Relaxed point defects in KCuPdS5 (P21/m)

Each is one defect in a periodic cell, named by the atoms that it adds and removes. Nearby atoms may have rearranged, and its site needn't be the most stable one. Unless it was free, the lattice is the bulk crystal's, which may come from another functional.

Cu in place of one S atom (Cu9K8Pd8S39, charge -1), loosely relaxed in r2SCAN+rVV10:
64
Lattice="-4.1578 6.751 -8.2556 -4.1578 -6.751 -8.2556 -11.9673 0 -0.124" pbc="T T T"
Pd -14.281 -0.065 -16.451
S -15.96 -0.182 -14.805
S -9.92 0.101 -14.794
S -13.504 -1.834 -13.288
S -7.635 -1.721 -13.31
K -13.87 1.694 -13.039
K -7.773 1.693 -12.881
K -16.646 -1.716 -12.109
K -10.626 -1.725 -11.957
S -16.853 1.688 -11.666
S -10.842 1.69 -11.582
S -14.577 -0.096 -10.178
S -14.58 3.457 -10.172
S -14.518 -3.281 -10.092
S -8.535 -3.273 -9.959
S -8.527 -0.109 -10.036
S -8.531 3.484 -10.034
S -13.238 -1.654 -9.776
S -13.239 5.017 -9.781
S -7.208 -1.686 -9.639
S -11.253 1.684 -9.589
S -7.209 5.059 -9.637
S -5.226 -5.062 -9.493
S -5.288 1.689 -9.54
Cu -13.457 -5.07 -9.369
S -11.223 -5.067 -9.357
Cu -13.547 1.682 -9.288
Cu -7.494 -5.063 -9.157
Cu -7.559 1.69 -9.153
Pd -16.105 -3.378 -8.365
Pd -16.111 6.745 -8.38
Pd -10.147 0.03 -8.317
Pd -4.193 0.014 -8.301
Pd -10.151 3.344 -8.319
Pd -4.191 3.361 -8.293
Pd -10.127 -3.312 -8.201
Cu -12.81 -1.579 -7.619
Cu -12.802 4.953 -7.627
Cu -6.764 -1.668 -7.393
Cu -6.767 5.053 -7.389
S -15.059 -1.639 -7.175
S -15.054 5.023 -7.177
S -9.029 -1.61 -7.038
S -13.078 1.686 -7.027
S -9.03 4.98 -7.036
S -7.07 -5.061 -6.914
S -7.089 1.694 -6.916
Cu -12.675 -5.068 -6.847
S -11.808 -3.2 -6.556
S -11.797 0.116 -6.63
S -11.799 3.26 -6.632
S -5.765 -3.468 -6.539
S -5.76 0.127 -6.54
S -5.759 3.261 -6.539
S -3.49 -1.641 -5.056
S -9.35 -1.546 -5.034
K -9.6 1.687 -4.659
K -3.657 1.692 -4.516
K -12.491 -1.665 -3.855
K -6.471 -1.65 -3.704
S -12.652 1.687 -3.362
S -6.701 1.691 -3.143
S -10.358 -0.106 -1.845
S -4.378 -0.105 -1.703

Cu in place of one S atom (Cu9K8Pd8S39, charge -3), loosely relaxed in r2SCAN+rVV10:
64
Lattice="-4.1578 6.751 -8.2556 -4.1578 -6.751 -8.2556 -11.9673 0 -0.124" pbc="T T T"
Pd -8.522 0.097 -16.386
Cu -17.757 0.029 -15.969
S -15.902 -0.052 -14.813
S -10.13 0.133 -14.65
S -13.492 -1.866 -13.308
S -7.69 -1.684 -13.212
K -7.713 1.686 -13.011
K -13.961 1.753 -13.031
K -16.631 -1.673 -12.185
K -10.668 -1.722 -11.915
S -16.87 1.822 -11.667
S -10.818 1.572 -11.524
S -14.599 0.05 -10.181
S -14.525 -3.169 -10.105
S -14.437 3.531 -10.068
S -8.526 3.473 -10.086
S -8.562 -3.272 -10.012
S -8.512 -0.113 -10.003
S -12.669 4.579 -9.888
S -13.314 -1.526 -9.799
S -7.194 5.049 -9.691
S -7.214 -1.715 -9.63
S -11.238 -5.164 -9.532
S -11.21 1.595 -9.526
S -5.261 1.831 -9.534
S -5.352 -4.981 -9.445
Cu -7.528 1.704 -9.179
Cu -7.609 -5.061 -9.093
Cu -13.544 1.695 -9.11
Cu -13.411 -4.549 -8.718
Pd -10.224 -3.436 -8.344
Pd -4.208 -3.289 -8.266
Pd -10.152 -0.086 -8.287
Pd -4.218 0.114 -8.305
Pd -10.032 3.237 -8.27
Pd -4.174 3.521 -8.275
Pd -10.082 6.699 -8.263
Cu -12.156 4.837 -7.765
Cu -12.796 -1.629 -7.567
Cu -6.74 5.077 -7.457
Cu -6.838 -1.653 -7.37
S -15.085 -1.571 -7.204
S -9.114 -1.794 -7.05
S -8.997 4.972 -7.056
S -15.059 5.137 -7.094
S -12.156 -3.631 -6.972
S -13.009 1.656 -6.924
S -7.125 1.751 -6.917
S -7.185 -4.969 -6.848
S -11.773 -0.005 -6.568
S -5.817 0.154 -6.572
S -5.801 -3.43 -6.518
S -11.634 3.128 -6.482
S -5.774 3.303 -6.521
S -3.457 -1.6 -5.07
S -9.439 -1.77 -5.032
K -3.676 1.725 -4.594
K -9.643 1.527 -4.372
K -6.459 -1.688 -3.807
K -12.395 -1.619 -3.74
S -6.619 1.635 -3.287
S -12.807 1.733 -3.323
S -4.36 -0.113 -1.776
S -10.393 0.351 -1.419

Cu in place of one S atom (Cu9K8Pd8S39, charge -2, atomic moments summing to 0.8 μB), loosely relaxed in r2SCAN+rVV10:
64
Lattice="-4.1578 6.751 -8.2556 -4.1578 -6.751 -8.2556 -11.9673 0 -0.124" pbc="T T T"
Pd -14.306 -0.094 -16.452
S -15.992 -0.179 -14.784
S -9.925 0.1 -14.801
S -13.504 -1.836 -13.262
S -7.631 -1.727 -13.31
K -13.879 1.676 -13.056
K -7.787 1.709 -12.89
K -16.637 -1.729 -12.102
K -10.622 -1.72 -11.956
S -16.862 1.687 -11.668
S -10.862 1.684 -11.604
S -14.573 -0.094 -10.168
S -14.579 3.461 -10.175
S -14.487 -3.271 -10.119
S -8.534 -3.265 -9.957
S -8.512 -0.101 -10.047
S -8.517 3.48 -10.038
S -13.211 -1.637 -9.79
S -13.231 5.016 -9.786
S -7.2 -1.685 -9.643
S -11.267 1.686 -9.603
S -7.199 5.058 -9.649
S -5.235 -5.081 -9.521
S -5.289 1.685 -9.536
Cu -13.452 -5.061 -9.369
S -11.217 -5.067 -9.354
Cu -13.555 1.689 -9.273
Cu -7.494 -5.061 -9.17
Cu -7.558 1.691 -9.138
Pd -16.099 -3.385 -8.38
Pd -10.137 0.042 -8.321
Pd -4.195 0.005 -8.297
Pd -10.149 3.352 -8.312
Pd -4.191 3.358 -8.295
Pd -10.145 -3.286 -8.201
Cu -12.805 -1.578 -7.628
Cu -12.799 4.951 -7.633
Cu -6.767 -1.678 -7.395
Cu -6.747 5.043 -7.405
S -15.047 -1.633 -7.162
S -15.051 5.019 -7.18
S -9.02 -1.592 -7.024
S -13.096 1.685 -7.01
S -9.005 4.981 -7.013
S -7.08 -5.064 -6.92
S -7.085 1.686 -6.904
Cu -12.697 -5.064 -6.839
S -11.8 0.123 -6.638
S -11.813 3.255 -6.619
S -5.78 -3.474 -6.535
S -11.827 -3.199 -6.54
S -5.756 0.116 -6.53
S -5.752 3.253 -6.534
S -3.48 -1.626 -5.035
S -9.35 -1.533 -5.015
K -9.607 1.695 -4.665
K -3.667 1.681 -4.494
K -12.489 -1.654 -3.857
K -6.464 -1.659 -3.702
S -12.653 1.668 -3.395
S -6.715 1.695 -3.155
S -10.346 -0.101 -1.85
S -4.377 -0.112 -1.696
Pd -11.945 0.001 -0.124

Pd in place of one K atom (Cu8K7Pd9S40, charge +1), loosely relaxed in r2SCAN+rVV10:
64
Lattice="-4.1578 6.751 -8.2556 -4.1578 -6.751 -8.2556 -11.9673 0 -0.124" pbc="T T T"
S -15.965 0.124 -14.899
S -9.868 0.114 -14.778
S -13.656 -1.675 -13.352
S -7.654 -1.698 -13.328
K -13.737 1.692 -12.986
K -16.709 -1.683 -12.104
K -10.657 -1.712 -12.016
S -17.571 1.685 -11.679
S -10.441 1.694 -11.666
Pd -8.054 1.701 -11.627
S -14.527 -3.259 -10.137
S -14.504 -0.084 -10.133
S -14.5 3.454 -10.131
S -8.512 -3.308 -10.031
S -8.43 -0.18 -10.032
S -8.424 3.551 -10.016
S -13.21 -1.686 -9.76
S -13.208 5.062 -9.766
S -11.046 1.689 -9.685
S -11.224 -5.062 -9.588
S -7.139 -1.8 -9.622
S -7.143 5.176 -9.609
S -5.214 -5.059 -9.502
S -5.308 1.684 -9.513
Cu -13.355 1.683 -9.41
Cu -13.51 -5.062 -9.299
Cu -7.479 -5.058 -9.153
Cu -7.589 1.683 -8.993
Pd -16.105 -3.366 -8.394
Pd -10.094 -0.03 -8.36
Pd -10.107 3.412 -8.36
Pd -10.138 -3.389 -8.327
Pd -4.196 -0.045 -8.328
Pd -4.197 3.413 -8.332
Cu -12.771 -1.684 -7.512
Cu -12.779 5.064 -7.514
Cu -6.748 -1.725 -7.37
Cu -6.783 5.08 -7.345
S -15.044 -1.667 -7.159
S -15.052 5.045 -7.172
S -9.045 -1.719 -7.084
S -13.007 1.681 -7.13
S -9.065 5.099 -7.078
S -13.131 -5.059 -7.03
S -7.021 -5.069 -6.91
S -7.072 1.684 -6.835
S -11.724 0.1 -6.676
S -11.737 3.279 -6.678
S -11.799 -3.492 -6.648
S -5.703 -3.504 -6.514
S -5.741 0.096 -6.541
S -5.741 3.275 -6.544
S -9.481 -1.692 -5.104
S -3.5 -1.68 -5.062
K -9.608 1.696 -4.644
K -3.573 1.691 -4.613
K -12.548 -1.693 -3.848
K -6.494 -1.661 -3.755
S -12.629 1.695 -3.366
S -6.625 1.687 -3.316
S -10.367 -0.118 -1.888
S -4.351 -0.068 -1.772
Pd -11.949 -0.006 -0.146
Pd -5.997 0.005 -0.081

Pd in place of one K atom (Cu8K7Pd9S40, charge -1), loosely relaxed in r2SCAN+rVV10:
64
Lattice="-4.1578 6.751 -8.2556 -4.1578 -6.751 -8.2556 -11.9673 0 -0.124" pbc="T T T"
Pd -14.331 -0.01 -16.546
S -15.942 0.137 -14.826
S -9.929 0.078 -14.786
S -7.692 -1.782 -13.28
S -13.653 -1.704 -13.309
Pd -18.365 2.658 -13.173
K -13.725 1.685 -12.899
K -16.728 -1.646 -12.058
K -10.678 -1.676 -12.013
S -16.826 1.655 -11.664
S -10.762 1.67 -11.529
S -14.516 -3.269 -10.123
S -14.514 -0.102 -10.085
S -14.499 3.486 -10.094
S -8.529 -3.296 -10.041
S -8.554 -0.124 -10.042
S -8.566 3.451 -10.02
S -13.197 -1.689 -9.734
S -13.184 5.068 -9.676
S -7.237 -1.696 -9.641
S -11.223 1.682 -9.554
S -7.25 5.029 -9.632
S -11.259 -5.066 -9.51
S -5.25 -5.091 -9.512
S -5.241 1.676 -9.516
Cu -7.534 -5.105 -9.2
Cu -13.5 1.692 -9.241
Cu -7.498 1.667 -9.249
Cu -13.538 -5.018 -9.138
Pd -16.129 -3.401 -8.416
Pd -10.145 -3.384 -8.308
Pd -10.157 -0.008 -8.311
Pd -10.159 3.368 -8.29
Pd -4.167 3.368 -8.269
Pd -4.163 -0.009 -8.231
Pd -4.158 6.739 -8.243
Cu -12.766 -1.689 -7.496
Cu -6.787 -1.742 -7.394
Cu -6.8 5.043 -7.381
Cu -12.78 5.085 -7.419
S -15.052 -1.735 -7.154
S -9.067 -1.69 -7.069
S -15.068 5.042 -7.122
S -9.085 5.061 -7.05
S -7.08 -5.103 -6.953
S -7.104 1.65 -6.953
S -13.096 1.694 -6.983
S -13.144 -4.993 -6.847
S -5.766 -3.527 -6.562
S -11.722 -3.444 -6.592
S -11.791 0.108 -6.604
S -5.794 3.23 -6.558
S -11.787 3.275 -6.579
S -5.797 0.06 -6.537
S -9.449 -1.676 -5.066
S -3.388 -2.02 -4.986
K -9.617 1.689 -4.637
K -3.657 1.655 -4.567
K -6.481 -1.773 -3.771
K -12.435 -1.588 -3.733
S -12.656 1.688 -3.379
S -6.708 1.674 -3.259
S -10.318 -0.084 -1.793
S -4.407 -0.148 -1.775

Pd in place of one K atom (Cu8K7Pd9S40, charge -3), loosely relaxed in r2SCAN+rVV10:
64
Lattice="-4.1578 6.751 -8.2556 -4.1578 -6.751 -8.2556 -11.9673 0 -0.124" pbc="T T T"
Pd -20.228 0.006 -16.579
S -15.899 0.141 -14.937
S -9.834 0.114 -14.705
S -13.618 -1.642 -13.334
S -7.675 -1.856 -13.236
K -13.866 1.682 -12.916
S -6.468 1.645 -12.395
K -16.82 -1.258 -12.053
K -10.622 -1.673 -11.989
Pd -8.815 1.715 -11.84
S -11.051 1.691 -11.537
S -14.495 -3.243 -10.104
S -14.416 -0.082 -10.084
Cu -6.917 1.674 -10.097
S -8.504 3.39 -10.055
S -14.407 3.454 -10.072
S -8.438 -3.288 -10.042
S -8.483 -0.043 -10.016
S -16.778 1.698 -9.752
S -13.133 -1.707 -9.697
S -13.131 5.088 -9.689
S -11.17 -5.056 -9.646
S -7.129 -1.734 -9.614
S -7.095 5.147 -9.612
S -11.207 1.679 -9.468
S -5.175 -5.058 -9.446
Cu -13.465 -5.064 -9.334
Cu -7.453 -5.054 -9.101
Cu -13.461 1.679 -9.113
Pd -10.08 -3.38 -8.359
Pd -16.017 -0.019 -8.365
Pd -16.011 3.393 -8.35
Pd -16.066 -3.37 -8.333
Pd -10.13 -0.015 -8.295
Pd -10.136 3.375 -8.308
Cu -12.747 -1.664 -7.426
Cu -6.704 -1.721 -7.376
Cu -12.757 5.055 -7.416
Cu -6.703 5.105 -7.379
S -13.056 -5.048 -7.104
S -15.012 -1.68 -7.08
S -9 -1.718 -7.065
S -7.077 1.693 -7.136
S -15.019 5.067 -7.068
S -9.006 5.101 -7.084
S -13.065 1.689 -6.877
S -6.98 -5.055 -6.85
S -11.731 -3.503 -6.696
S -5.77 0.158 -6.614
S -5.774 3.23 -6.61
S -5.669 -3.471 -6.457
S -11.75 0.093 -6.498
S -11.753 3.293 -6.51
S -9.46 -1.753 -5.065
S -3.521 -1.509 -4.997
K -9.56 1.681 -4.685
K -3.597 1.689 -4.592
K -12.686 -2.216 -3.797
K -6.461 -1.711 -3.724
S -6.602 1.678 -3.393
S -12.6 1.702 -3.311
S -10.344 -0.136 -1.842
S -4.277 -0.087 -1.777
Pd -5.936 0.01 -0.108

Pd in place of one K atom (Cu8K7Pd9S40, charge -2, atomic moments summing to 0.8 μB), loosely relaxed in r2SCAN+rVV10:
64
Lattice="-4.1578 6.751 -8.2556 -4.1578 -6.751 -8.2556 -11.9673 0 -0.124" pbc="T T T"
Pd -20.242 0.002 -16.599
S -15.911 0.135 -14.898
S -9.844 0.111 -14.727
S -7.683 -1.845 -13.264
S -13.625 -1.638 -13.325
K -13.846 1.683 -12.905
S -6.378 1.691 -12.2
K -10.637 -1.681 -12.013
K -16.791 -1.351 -12.038
Pd -8.734 1.708 -11.802
S -10.987 1.691 -11.544
S -14.495 -3.248 -10.104
S -14.376 -0.102 -10.086
S -14.385 3.469 -10.083
S -8.481 -3.299 -10.039
S -8.501 -0.072 -10.036
S -8.511 3.441 -10.032
Cu -6.918 1.683 -9.854
S -16.713 1.683 -9.796
S -13.115 -1.734 -9.686
S -13.125 5.104 -9.686
S -11.203 -5.062 -9.615
S -7.169 -1.748 -9.621
S -7.158 5.131 -9.622
S -5.188 -5.062 -9.465
S -11.175 1.685 -9.482
Cu -13.492 -5.065 -9.293
Cu -13.424 1.685 -9.161
Cu -7.462 -5.061 -9.12
Pd -15.992 -0.028 -8.388
Pd -16.001 3.396 -8.386
Pd -16.075 -3.376 -8.347
Pd -10.105 -3.396 -8.339
Pd -10.118 -0.015 -8.294
Pd -10.13 3.393 -8.293
Cu -12.745 -1.681 -7.412
Cu -6.719 -1.735 -7.386
Cu -12.759 5.06 -7.412
Cu -6.719 5.112 -7.389
S -7.068 1.684 -7.26
S -13.077 -5.056 -7.053
S -15.013 -1.688 -7.094
S -9.017 -1.73 -7.066
S -15.026 5.062 -7.095
S -9.021 5.11 -7.069
S -6.991 -5.057 -6.862
S -13.058 1.686 -6.907
S -5.771 0.15 -6.68
S -5.779 3.228 -6.681
S -11.74 -3.508 -6.649
S -5.676 -3.477 -6.473
S -11.741 0.095 -6.525
S -11.752 3.288 -6.526
S -9.463 -1.747 -5.067
S -3.53 -1.528 -5.014
K -9.561 1.691 -4.69
K -3.617 1.689 -4.61
K -12.636 -2.035 -3.79
K -6.479 -1.697 -3.755
S -6.623 1.685 -3.359
S -12.613 1.689 -3.33
S -10.344 -0.132 -1.85
S -4.323 -0.08 -1.774
Pd -5.959 0.013 -0.087

Pd in place of one Cu atom (Cu7K8Pd9S40, charge +1), loosely relaxed in r2SCAN+rVV10:
64
Lattice="-4.1578 6.751 -8.2556 -4.1578 -6.751 -8.2556 -11.9673 0 -0.124" pbc="T T T"
Pd -8.31 0.003 -16.501
S -15.928 0.109 -14.853
S -9.943 0.103 -14.801
S -13.652 -1.7 -13.369
S -7.623 -1.643 -13.262
K -13.796 1.686 -12.878
K -7.822 1.694 -12.84
K -16.662 -1.708 -12.062
K -10.738 -1.71 -11.995
S -10.843 1.684 -11.587
S -16.947 1.704 -11.488
S -14.522 -3.269 -10.085
S -8.569 -0.202 -10.143
S -14.569 -0.115 -10.052
S -14.561 3.476 -10.054
S -8.586 3.562 -10.132
S -8.536 -3.315 -10.033
S -13.231 -1.673 -9.702
S -7.244 -1.714 -9.678
S -13.234 5.047 -9.704
S -7.253 5.078 -9.678
S -11.227 -5.061 -9.563
S -11.231 1.688 -9.599
S -5.238 -5.065 -9.494
S -5.312 1.691 -9.385
Cu -13.498 -5.065 -9.252
Cu -13.511 1.68 -9.252
Cu -7.507 -5.071 -9.157
Pd -7.622 1.676 -8.975
Pd -10.104 0.019 -8.369
Pd -10.129 3.361 -8.36
Pd -10.153 -3.375 -8.321
Pd -4.166 -3.38 -8.244
Pd -4.22 -0.051 -8.191
Pd -4.208 3.422 -8.193
Cu -12.753 -1.691 -7.474
Cu -12.756 5.06 -7.483
Cu -6.777 -1.673 -7.424
Cu -6.787 5.052 -7.422
S -15.031 -1.707 -7.118
S -9.062 -1.684 -7.096
S -15.03 5.077 -7.113
S -9.068 5.061 -7.101
S -13.081 -5.062 -6.996
S -13.045 1.681 -7.015
S -7.089 -5.064 -6.927
S -7.043 1.684 -6.81
S -11.768 -3.484 -6.599
S -11.726 0.108 -6.64
S -11.738 3.267 -6.633
S -5.788 -3.477 -6.539
S -5.762 0.072 -6.434
S -5.765 3.31 -6.449
S -9.48 -1.677 -5.109
S -3.469 -1.73 -5.013
K -9.613 1.691 -4.617
K -3.58 1.694 -4.564
K -12.505 -1.662 -3.802
K -6.576 -1.669 -3.732
S -12.625 1.689 -3.348
S -6.645 1.693 -3.294
S -10.36 -0.107 -1.836
S -4.385 -0.075 -1.781
Pd -5.998 0.001 -0.066

Pd in place of one S atom (Cu8K8Pd9S39, charge +2), loosely relaxed in r2SCAN+rVV10:
64
Lattice="-4.1578 6.751 -8.2556 -4.1578 -6.751 -8.2556 -11.9673 0 -0.124" pbc="T T T"
Pd -14.394 -0.007 -16.343
S -9.915 0.109 -14.792
S -16.04 0.202 -14.46
S -7.695 -1.754 -13.315
S -13.675 -1.697 -13.234
K -13.493 1.951 -13.047
K -7.805 1.691 -12.812
K -16.827 -2.195 -12.018
K -10.698 -1.693 -12.002
Pd -16.14 0.841 -11.894
S -10.749 1.729 -11.537
S -14.58 0.026 -10.211
S -14.499 -3.297 -10.107
S -14.397 3.543 -10.137
S -8.603 -3.277 -9.984
S -8.538 -0.102 -10.049
S -8.537 3.516 -9.994
S -13.248 -1.683 -9.825
S -5.124 1.714 -9.802
S -7.265 -1.705 -9.659
S -13.133 5.15 -9.661
S -11.19 1.728 -9.561
S -7.299 5.141 -9.573
S -5.269 -5.106 -9.517
S -11.289 -5.055 -9.374
Cu -7.369 1.688 -9.39
Cu -13.451 1.722 -9.281
Cu -7.554 -5.069 -9.171
Cu -13.56 -5.06 -9.038
Pd -16.174 0.009 -8.489
Pd -16.047 3.359 -8.476
Pd -16.134 -3.375 -8.44
Pd -16.116 6.748 -8.374
Pd -10.139 0.031 -8.328
Pd -10.138 3.382 -8.264
Pd -10.195 -3.327 -8.234
Cu -12.791 -1.627 -7.576
Cu -6.782 -1.688 -7.441
Cu -12.741 5.174 -7.386
Cu -6.823 5.084 -7.345
S -15.073 -1.656 -7.233
S -15.057 5.035 -7.158
S -9.051 -1.633 -7.068
S -7.052 1.705 -7.114
S -7.048 -5.062 -6.954
S -13.095 1.706 -7.031
S -9.09 5.051 -6.956
S -13.127 -4.953 -6.793
S -5.739 3.259 -6.681
S -5.752 -3.473 -6.577
S -11.786 0.14 -6.634
S -5.774 0.129 -6.647
S -11.792 3.285 -6.609
S -11.807 -3.364 -6.518
S -3.472 -1.677 -5.114
S -9.444 -1.567 -5.082
K -9.585 1.706 -4.68
K -3.715 1.63 -4.555
K -6.494 -1.674 -3.762
K -12.528 -1.695 -3.743
S -12.677 1.49 -3.372
S -6.767 1.644 -3.106
S -10.326 -0.072 -1.817
S -4.535 -0.098 -1.623

Pd in place of one S atom (Cu8K8Pd9S39, charge -2), loosely relaxed in r2SCAN+rVV10:
64
Lattice="-4.1578 6.751 -8.2556 -4.1578 -6.751 -8.2556 -11.9673 0 -0.124" pbc="T T T"
Pd -17.77 0.93 -15.287
S -9.902 0.141 -14.783
S -15.728 -0.078 -14.708
S -13.449 -1.854 -13.3
S -7.562 -1.575 -13.23
K -13.889 1.789 -12.977
K -7.825 1.748 -12.768
K -16.606 -1.671 -12.105
K -10.605 -1.701 -11.952
S -16.86 1.652 -11.685
S -10.861 1.67 -11.54
S -14.542 -3.232 -10.118
S -14.562 -0.057 -10.119
S -14.517 3.512 -10.069
S -8.536 -0.107 -9.95
S -8.521 3.465 -10.014
S -8.605 -3.291 -9.938
S -13.17 5.097 -9.783
S -13.247 -1.642 -9.728
S -7.178 5.037 -9.66
S -7.26 -1.723 -9.581
S -11.249 -5.178 -9.489
Cu -13.487 -5.025 -9.469
S -5.254 -5.043 -9.542
S -11.253 1.658 -9.537
S -5.246 1.74 -9.536
Cu -7.516 -5.076 -9.171
Cu -13.541 1.711 -9.21
Cu -7.495 1.692 -9.145
Pd -16.076 -6.668 -8.382
Pd -4.182 -3.363 -8.267
Pd -10.199 -0.062 -8.284
Pd -4.217 0.042 -8.28
Pd -10.137 3.333 -8.293
Pd -10.279 -3.478 -8.248
Pd -4.164 3.511 -8.24
Pd -10.068 6.664 -8.24
Cu -12.508 5.069 -7.666
Cu -12.812 -1.761 -7.498
Cu -6.675 5.077 -7.431
Cu -6.875 -1.681 -7.322
S -15.109 -1.638 -7.171
S -14.807 5.383 -7.06
S -9.168 -1.783 -7.033
S -13.093 1.662 -6.972
S -8.958 4.968 -7.043
S -7.083 -5.054 -6.921
S -7.055 1.779 -6.892
S -12.184 -3.743 -6.793
S -11.832 -0.01 -6.601
S -5.818 0.131 -6.551
S -11.788 3.223 -6.588
S -5.791 -3.458 -6.538
S -5.685 3.334 -6.46
S -9.485 -1.713 -5.021
S -3.535 -1.642 -5.046
K -9.59 1.618 -4.705
K -3.637 1.701 -4.548
K -12.515 -1.847 -3.916
K -6.513 -1.692 -3.723
S -12.654 1.696 -3.407
S -6.636 1.619 -3.244
S -10.36 -0.102 -1.905
S -4.342 -0.13 -1.769

Pd in place of one S atom (Cu8K8Pd9S39, charge -4), loosely relaxed in r2SCAN+rVV10:
64
Lattice="-4.1578 6.751 -8.2556 -4.1578 -6.751 -8.2556 -11.9673 0 -0.124" pbc="T T T"
Pd -20.203 0.003 -16.618
S -9.94 0.107 -14.855
S -16.529 0.325 -13.935
S -13.671 -1.685 -13.351
S -7.727 -1.758 -13.21
K -13.681 1.666 -12.97
K -7.759 1.635 -12.807
K -10.705 -1.743 -12.084
K -16.672 -2.166 -11.907
Pd -16.554 0.984 -11.749
S -10.814 1.663 -11.564
S -14.792 0.021 -10.341
S -14.282 -3.24 -10.133
S -8.573 3.498 -10.061
S -8.534 -3.302 -10.004
S -8.561 -0.115 -10.03
S -14.431 3.526 -10.007
S -12.655 -2.037 -9.738
S -5.307 1.918 -9.651
S -7.173 5.019 -9.722
S -5.121 -5.08 -9.557
S -7.23 -1.691 -9.649
S -11.291 1.669 -9.572
S -11.222 -5.123 -9.468
S -12.799 5.277 -9.422
Cu -7.415 -5.081 -9.273
Cu -13.654 1.612 -9.274
Cu -7.525 1.702 -9.262
Cu -13.523 -5.045 -9.069
Pd -10.784 6.252 -8.661
Pd -16.025 -3.31 -8.514
Pd -4.308 0.196 -8.402
Pd -10.206 3.414 -8.352
Pd -10.165 0.015 -8.3
Pd -10.108 -3.422 -8.238
Pd -4.157 3.431 -8.242
Cu -12.728 -1.589 -7.541
Cu -6.781 -1.653 -7.406
Cu -6.904 5.109 -7.429
S -15.015 -1.553 -7.338
S -15.035 5.063 -7.065
S -9.17 5.158 -7.123
S -7.04 -5.021 -7.014
S -9.059 -1.672 -7.041
S -13.097 1.702 -7.033
S -7.175 1.747 -6.965
Cu -12.741 5.313 -7.035
S -13.274 -4.743 -6.894
S -5.697 -3.445 -6.643
S -11.773 0.156 -6.568
S -5.84 0.182 -6.571
S -11.793 3.301 -6.588
S -5.857 3.324 -6.586
S -11.761 -3.404 -6.537
S -3.416 -1.634 -5.183
S -9.413 -1.65 -5.023
K -3.645 1.641 -4.658
K -9.554 1.724 -4.606
K -6.448 -1.613 -3.777
K -12.42 -1.821 -3.707
S -12.56 1.451 -3.428
S -6.654 1.675 -3.241
S -4.177 -0.092 -1.986
S -10.143 -0.116 -1.741

Pd in place of one S atom (Cu8K8Pd9S39, charge +1, atomic moments summing to 0.8 μB), loosely relaxed in r2SCAN+rVV10:
64
Lattice="-4.1578 6.751 -8.2556 -4.1578 -6.751 -8.2556 -11.9673 0 -0.124" pbc="T T T"
Pd -14.371 0.008 -16.358
S -9.929 0.105 -14.785
S -16.045 0.207 -14.476
S -7.697 -1.738 -13.307
S -13.692 -1.7 -13.242
K -13.5 1.935 -13.029
K -7.8 1.682 -12.812
K -16.808 -2.17 -12.016
K -10.708 -1.701 -11.998
Pd -16.184 0.884 -11.938
S -10.742 1.717 -11.545
S -14.573 -0.007 -10.24
S -14.497 -3.295 -10.104
S -14.393 3.539 -10.123
S -8.6 -3.274 -9.99
S -8.54 -0.104 -10.045
S -8.534 3.509 -9.997
S -13.219 -1.699 -9.806
S -5.114 1.705 -9.798
S -7.261 -1.706 -9.655
S -13.132 5.151 -9.656
S -11.194 1.705 -9.565
S -7.294 5.134 -9.568
S -5.258 -5.102 -9.514
S -11.284 -5.059 -9.39
Cu -7.367 1.688 -9.394
Cu -13.471 1.694 -9.294
Cu -7.542 -5.061 -9.182
Cu -13.558 -5.052 -9.055
Pd -16.151 0.02 -8.489
Pd -16.061 3.372 -8.478
Pd -16.133 -3.367 -8.431
Pd -10.136 0.029 -8.312
Pd -10.149 3.383 -8.283
Pd -10.191 -3.335 -8.241
Pd -4.164 6.74 -8.244
Cu -12.788 -1.626 -7.567
Cu -6.791 -1.689 -7.428
Cu -12.734 5.168 -7.382
Cu -6.833 5.072 -7.33
S -15.071 -1.65 -7.221
S -15.052 5.043 -7.154
S -9.065 -1.643 -7.052
S -7.057 1.701 -7.106
S -7.056 -5.059 -6.954
S -13.099 1.708 -7.038
S -9.105 5.053 -6.968
S -13.14 -4.944 -6.808
S -5.766 0.125 -6.655
S -5.74 3.255 -6.67
S -5.758 -3.47 -6.572
S -11.788 0.142 -6.624
S -11.787 3.282 -6.61
S -11.809 -3.366 -6.523
S -3.48 -1.67 -5.097
S -9.467 -1.574 -5.06
K -9.579 1.703 -4.667
K -3.706 1.642 -4.56
K -6.5 -1.669 -3.761
K -12.524 -1.687 -3.737
S -12.664 1.503 -3.375
S -6.739 1.65 -3.128
S -10.33 -0.069 -1.804
S -4.518 -0.093 -1.634
